Relaxed point defects in Cs2CuVSe4 (Fddd)

Each is one defect in a periodic cell, named by the atoms that it adds and removes. Nearby atoms may have rearranged, and its site needn't be the most stable one. Unless it was free, the lattice is the bulk crystal's, which may come from another functional.

Se in place of one V atom (Cs12Cu6Se25V5, charge -3), relaxed in r2SCAN+rVV10:
48
Lattice="-8.467 7.1779 0 -8.467 -7.1779 0 0 7.1779 12.4309" pbc="T T T"
Cs -3.646 -1.661 1.279
Se -9.657 3.356 1.353
Cs -9.128 -1.713 1.473
Cs -6.417 4.903 1.647
Se -6.324 -4.052 1.728
Se -6.094 0.501 1.714
Se -9.153 7.566 1.739
Se -12.238 0.383 1.8
Se -3.314 3.068 1.829
Se -8.282 1.475 2.516
Cu -10.782 1.878 3.026
V -1.977 1.721 3.107
Cu -16.219 1.776 3.082
V -13.524 1.772 3.093
Cu -4.734 1.796 3.319
Se -3.202 0.313 4.435
Se -0.71 3.116 4.446
Se -12.265 3.183 4.388
Se -6.335 7.592 4.439
Se -9.384 0.547 4.615
Cs -9.048 4.877 4.69
Cs -6.415 -1.431 4.779
Cs -3.498 5.385 4.843
Se -6.003 3.084 4.865
Cs -13.411 1.771 7.488
Cs -7.731 1.792 7.542
Cs -10.635 9.011 7.487
Se -10.633 -0.418 7.931
Se -7.91 6.694 7.944
Se -10.511 4.012 8.028
Se -16.125 4.071 7.975
Se -4.858 4.093 7.989
Se -13.472 6.705 8.039
V -14.806 5.358 9.344
V -9.188 5.38 9.32
Cu -6.367 5.428 9.292
Cu -0.694 5.418 9.284
V -3.534 5.455 9.278
Cu -11.999 5.346 9.359
Se -4.877 6.824 10.57
Se -10.693 11.282 10.593
Se -13.499 4.009 10.675
Se -7.835 4.104 10.668
Se -16.116 6.653 10.7
Se -10.51 6.699 10.666
Cs -10.546 1.755 11.104
Cs -13.367 8.996 11.118
Cs -7.795 8.942 11.167

Cs in place of one Se atom (Cs13Cu6Se23V6, charge +1), relaxed in r2SCAN+rVV10:
48
Lattice="-8.467 7.1779 0 -8.467 -7.1779 0 0 7.1779 12.4309" pbc="T T T"
Cs -3.449 -1.756 1.42
Cs -6.451 5.441 1.373
Cs -9.198 -1.685 1.641
Se -0.772 0.656 1.63
Se -6.414 0.483 1.741
Se -9.111 3.072 1.745
Se -6.139 -3.967 1.804
Se -3.466 3.244 1.774
Se -12.098 0.376 1.93
Cu -16.215 1.909 3.039
V -2.11 1.898 3.044
Cu -10.58 1.781 3.14
V -7.756 1.783 3.077
Cu -4.93 1.833 3.057
V -13.384 1.812 3.165
Se -3.396 0.517 4.347
Se -9.07 0.452 4.425
Se -6.448 3.124 4.394
Se -0.785 3.195 4.398
Se -6.331 7.739 4.442
Se -12.042 3.12 4.481
Cs -9.196 5.377 4.767
Cs -6.284 -1.757 4.86
Cs -3.656 5.376 4.969
Cs -7.73 1.578 7.394
Cs -10.653 9.167 7.446
Cs -13.413 1.928 7.562
Se -7.892 7.053 7.693
Se -16.171 4.197 8.007
Se -13.329 6.646 7.991
Se -10.313 3.853 8.069
Se -2.409 6.667 8.077
Se -5.075 3.906 8.153
V -9.167 5.651 8.901
Cu -6.555 5.506 9.057
V -14.791 5.467 9.313
Cu -11.919 5.259 9.359
V -3.692 5.285 9.401
Cu -0.758 5.481 9.374
Se -7.649 -0.306 10.596
Se -13.53 4.148 10.712
Se -5.181 6.461 10.733
Se -10.696 11.277 10.716
Se -10.177 6.341 10.822
Cs -7.787 9.022 11.016
Cs -11.08 1.627 11.094
Cs -12.857 8.555 11.124
Cs -7.74 3.21 11.275

Cs in place of one Se atom (Cs13Cu6Se23V6, charge +2, atomic moments summing to 0.9 μB), relaxed in r2SCAN+rVV10:
48
Lattice="-8.467 7.1779 0 -8.467 -7.1779 0 0 7.1779 12.4309" pbc="T T T"
Cs -3.432 -1.737 1.446
Cs -6.448 5.453 1.397
Se -0.76 0.681 1.62
Cs -9.152 -1.691 1.688
Se -6.399 0.511 1.73
Se -9.108 3.078 1.75
Se -6.111 -3.974 1.801
Se -3.458 3.277 1.797
Se -12.069 0.369 1.944
Cu -16.198 1.913 3.038
V -2.097 1.914 3.043
V -7.743 1.796 3.082
Cu -4.922 1.851 3.064
V -13.369 1.799 3.173
Cu -10.562 1.782 3.155
Se -9.227 -3.98 4.404
Se -9.047 0.457 4.435
Se -3.383 0.536 4.352
Se -6.439 3.142 4.399
Se -6.33 7.725 4.44
Se -12.036 3.102 4.501
Cs -9.189 5.396 4.684
Cs -6.252 -1.738 4.843
Cs -3.602 5.4 4.94
Cs -7.741 1.599 7.375
Cs -10.597 9.12 7.416
Cs -13.519 1.892 7.532
Se -7.921 6.862 7.771
Se -10.493 3.842 7.976
Se -16.216 4.23 7.997
Se -13.345 6.661 8.022
Se -4.976 3.908 8.078
Se -2.403 6.705 8.104
V -9.332 5.509 8.946
Cu -6.299 5.639 8.886
V -14.844 5.487 9.318
Cu -12.019 5.204 9.385
V -3.655 5.294 9.401
Cu -0.775 5.504 9.391
Se -7.677 -0.278 10.611
Se -13.634 4.109 10.711
Se -5.141 6.495 10.728
Se -10.693 11.269 10.712
Se -10.287 6.193 10.871
Cs -7.856 8.974 11.049
Cs -11.059 1.686 11.136
Cs -7.632 3.307 11.234
Cs -12.863 8.55 11.173

Cu in place of one Se atom (Cs12Cu7Se23V6, charge +1), relaxed in r2SCAN+rVV10:
48
Lattice="-8.467 7.1779 0 -8.467 -7.1779 0 0 7.1779 12.4309" pbc="T T T"
Cs -3.606 -1.795 1.413
Cs -6.431 5.401 1.366
Cs -9.373 -1.757 1.518
Se -6.442 -4.049 1.623
Se -12.197 0.516 1.737
Se -9.176 3.123 1.719
Se -6.576 0.425 1.805
Se -3.559 3.055 1.761
Se -0.903 0.391 1.868
V -13.55 1.86 3.01
Cu -16.355 1.835 3.063
V -7.883 1.82 3.089
Cu -5.066 1.76 3.112
V -2.24 1.773 3.129
Cu -10.715 1.861 3.061
Se -12.238 3.22 4.32
Se -0.914 3.139 4.421
Se -6.539 3.169 4.37
Se -6.359 7.735 4.391
Se -3.565 0.485 4.488
Se -9.247 0.574 4.462
Cs -6.511 -1.778 4.848
Cs -3.634 5.459 4.822
Cs -9.35 5.308 4.891
Cs -7.574 1.615 7.463
Cs -13.28 1.867 7.479
Cs -10.478 8.931 7.531
Se -7.844 6.711 7.803
Se -4.706 3.943 7.89
Se -16.067 4.012 8.026
Se -13.299 6.537 7.979
Se -10.675 -0.471 8.154
Se -10.207 3.815 8.348
Cu -6.131 5.491 8.804
V -14.698 5.319 9.332
V -9.044 5.506 9.323
V -3.478 5.248 9.362
Cu -11.853 5.26 9.424
Cu -0.626 5.345 9.356
Se -16.033 6.703 10.605
Se -13.404 4.013 10.716
Se -5.026 6.385 10.738
Se -10.352 6.714 10.701
Se -10.592 11.144 10.659
Cu -7.195 5.18 10.922
Cs -13.345 8.934 11.009
Cs -7.663 9.004 11.079
Cs -10.548 1.672 11.195

Cu in place of one V atom (Cs12Cu7Se24V5, charge -1, atomic moments summing to 0.8 μB), relaxed in r2SCAN+rVV10:
48
Lattice="-8.467 7.1779 0 -8.467 -7.1779 0 0 7.1779 12.4309" pbc="T T T"
Cs -9.165 -1.789 1.349
Cs -3.521 -1.804 1.405
Cs -6.358 5.365 1.354
Se -6.278 -4.064 1.774
Se -12.102 0.48 1.769
Se -0.777 0.462 1.766
Se -3.425 3.095 1.768
Se -6.378 0.276 1.916
Se -9.136 3.274 1.935
Cu -16.234 1.786 3.107
V -13.432 1.79 3.109
Cu -10.592 1.794 3.099
Cu -7.743 1.777 3.137
Cu -4.929 1.755 3.085
V -2.093 1.783 3.103
Se -9.159 0.282 4.278
Se -6.338 3.28 4.28
Se -3.413 0.461 4.438
Se -12.101 3.103 4.443
Se -0.785 3.113 4.438
Se -6.277 7.639 4.441
Cs -3.524 5.388 4.816
Cs -6.363 -1.779 4.866
Cs -9.145 5.364 4.869
Cs -7.764 1.79 7.286
Cs -13.419 1.786 7.559
Cs -10.58 8.972 7.556
Se -10.673 -0.452 7.993
Se -16.148 4.049 8.01
Se -10.492 4.054 7.996
Se -4.857 4.065 7.991
Se -13.495 6.721 8
Se -7.845 6.731 8.017
V -14.821 5.385 9.321
Cu -11.99 5.387 9.318
V -9.168 5.385 9.323
Cu -6.343 5.394 9.327
V -3.528 5.387 9.32
Cu -0.706 5.399 9.316
Se -7.842 4.047 10.631
Se -13.492 4.054 10.642
Se -16.142 6.725 10.636
Se -10.495 6.715 10.648
Se -4.849 6.709 10.667
Se -10.664 11.248 10.654
Cs -10.571 1.789 11.073
Cs -13.416 8.978 11.078
Cs -7.764 8.968 11.348

V in place of one Se atom (Cs12Cu6Se23V7, charge +1), relaxed in r2SCAN+rVV10:
48
Lattice="-8.467 7.1779 0 -8.467 -7.1779 0 0 7.1779 12.4309" pbc="T T T"
Cs -3.577 -1.806 1.406
Cs -6.381 5.424 1.417
Se -6.33 -4.081 1.636
Cs -9.217 -1.797 1.632
Se -9.081 3.121 1.732
Se -12.066 0.463 1.752
Se -6.455 0.466 1.797
Se -0.842 0.437 1.859
Se -3.456 3.14 1.869
V -13.418 1.841 2.997
Cu -16.249 1.824 3.077
Cu -10.597 1.83 3.06
V -7.783 1.816 3.1
Cu -4.971 1.792 3.144
V -2.151 1.785 3.186
Se -12.099 3.222 4.302
Se -6.224 7.705 4.339
Se -9.135 0.52 4.447
Se -6.47 3.154 4.419
Se -3.496 0.483 4.513
Se -0.791 3.111 4.475
Cs -9.253 5.326 4.767
Cs -6.386 -1.796 4.867
Cs -3.543 5.473 4.888
Cs -7.577 1.451 7.437
Se -7.593 7.134 7.353
Cs -13.17 2.124 7.454
Cs -10.524 9.045 7.533
Se -4.838 3.894 7.83
Se -16.092 4.11 8.074
Se -13.17 6.467 8.068
Se -2.491 6.704 8.3
Cu -6.337 5.599 8.545
V -9.029 5.956 8.809
Se -9.781 3.682 8.971
V -3.778 5.148 9.397
V -14.697 5.358 9.406
Cu -0.765 5.377 9.417
Cu -11.72 5.229 9.578
V -8.242 5.133 10.389
Se -16.1 6.718 10.645
Se -10.76 11.135 10.675
Se -13.39 4.079 10.818
Se -5.677 5.805 10.815
Se -10.107 6.694 10.856
Cs -13.304 8.779 11.077
Cs -7.63 9.112 11.099
Cs -2.474 8.58 11.358

V in place of one Cu atom (Cs12Cu5Se24V7, charge +2, atomic moments summing to 2 μB), loosely relaxed in r2SCAN+rVV10:
48
Lattice="-8.467 7.1779 0 -8.467 -7.1779 0 0 7.1779 12.4309" pbc="T T T"
Cs -3.523 -1.795 1.274
Cs -9.198 -1.706 1.287
Cs -6.314 5.302 1.285
Se -6.3 -4.079 1.809
Se -12.019 0.487 1.763
Se -6.44 0.455 1.772
Se -0.744 0.502 1.797
Se -9.066 3.133 1.777
Se -3.493 3.107 1.76
V -16.223 1.793 3.107
V -13.264 1.8 3.108
Cu -10.521 1.801 3.108
V -7.755 1.79 3.106
Cu -4.99 1.791 3.104
V -2.252 1.788 3.103
Se -9.076 0.451 4.432
Se -3.494 0.468 4.443
Se -12.019 3.119 4.446
Se -6.439 3.13 4.432
Se -0.752 3.093 4.4
Se -6.297 7.678 4.412
Cs -6.319 -1.701 4.933
Cs -9.193 5.299 4.938
Cs -3.525 5.387 4.932
Cs -13.41 1.79 7.644
Cs -7.763 1.788 7.585
Cs -10.572 8.969 7.641
Se -10.665 -0.47 7.993
Se -10.5 4.043 8.015
Se -16.144 4.068 7.983
Se -4.855 4.055 7.993
Se -13.48 6.72 8.012
Se -7.839 6.696 7.987
V -14.816 5.383 9.321
Cu -11.988 5.381 9.324
V -9.169 5.384 9.324
Cu -6.343 5.38 9.323
V -3.527 5.382 9.317
Cu -0.701 5.382 9.32
Se -13.484 4.042 10.63
Se -10.504 6.717 10.639
Se -4.851 6.707 10.648
Se -10.667 11.232 10.642
Se -7.841 4.069 10.661
Se -16.146 6.689 10.666
Cs -10.576 1.792 10.99
Cs -13.418 8.974 10.995
Cs -7.764 8.968 11.05

V in place of one Cu atom (Cs12Cu5Se24V7, charge +1, atomic moments summing to 2.8 μB), loosely relaxed in r2SCAN+rVV10:
48
Lattice="-8.467 7.1779 0 -8.467 -7.1779 0 0 7.1779 12.4309" pbc="T T T"
Cs -9.196 -1.757 1.304
Cs -3.524 -1.794 1.299
Cs -6.318 5.351 1.302
Se -6.268 -4.066 1.788
Se -12.012 0.483 1.755
Se -6.441 0.459 1.767
Se -0.773 0.481 1.784
Se -9.064 3.13 1.773
Se -3.498 3.109 1.754
V -16.221 1.795 3.108
V -13.277 1.798 3.108
Cu -10.519 1.796 3.107
V -7.753 1.79 3.104
Cu -4.987 1.789 3.103
V -2.235 1.788 3.106
Se -9.068 0.454 4.436
Se -6.44 3.126 4.435
Se -0.78 3.106 4.425
Se -6.267 7.656 4.428
Se -3.501 0.465 4.452
Se -12.009 3.116 4.453
Cs -6.321 -1.753 4.917
Cs -9.192 5.35 4.921
Cs -3.526 5.387 4.906
Cs -13.409 1.794 7.618
Cs -7.763 1.788 7.583
Cs -10.581 8.964 7.618
Se -10.667 -0.467 7.991
Se -10.496 4.046 8.009
Se -16.143 4.065 7.982
Se -4.854 4.057 7.989
Se -13.485 6.721 8.009
Se -7.844 6.703 7.988
V -14.817 5.384 9.32
Cu -11.99 5.382 9.324
V -9.17 5.385 9.325
Cu -6.345 5.382 9.322
V -3.528 5.383 9.316
Cu -0.701 5.384 9.32
Se -13.491 4.046 10.636
Se -10.501 6.716 10.644
Se -4.851 6.709 10.648
Se -10.669 11.234 10.643
Se -7.844 4.067 10.662
Se -16.143 6.696 10.664
Cs -10.579 1.796 11.016
Cs -13.413 8.969 11.018
Cs -7.766 8.968 11.051
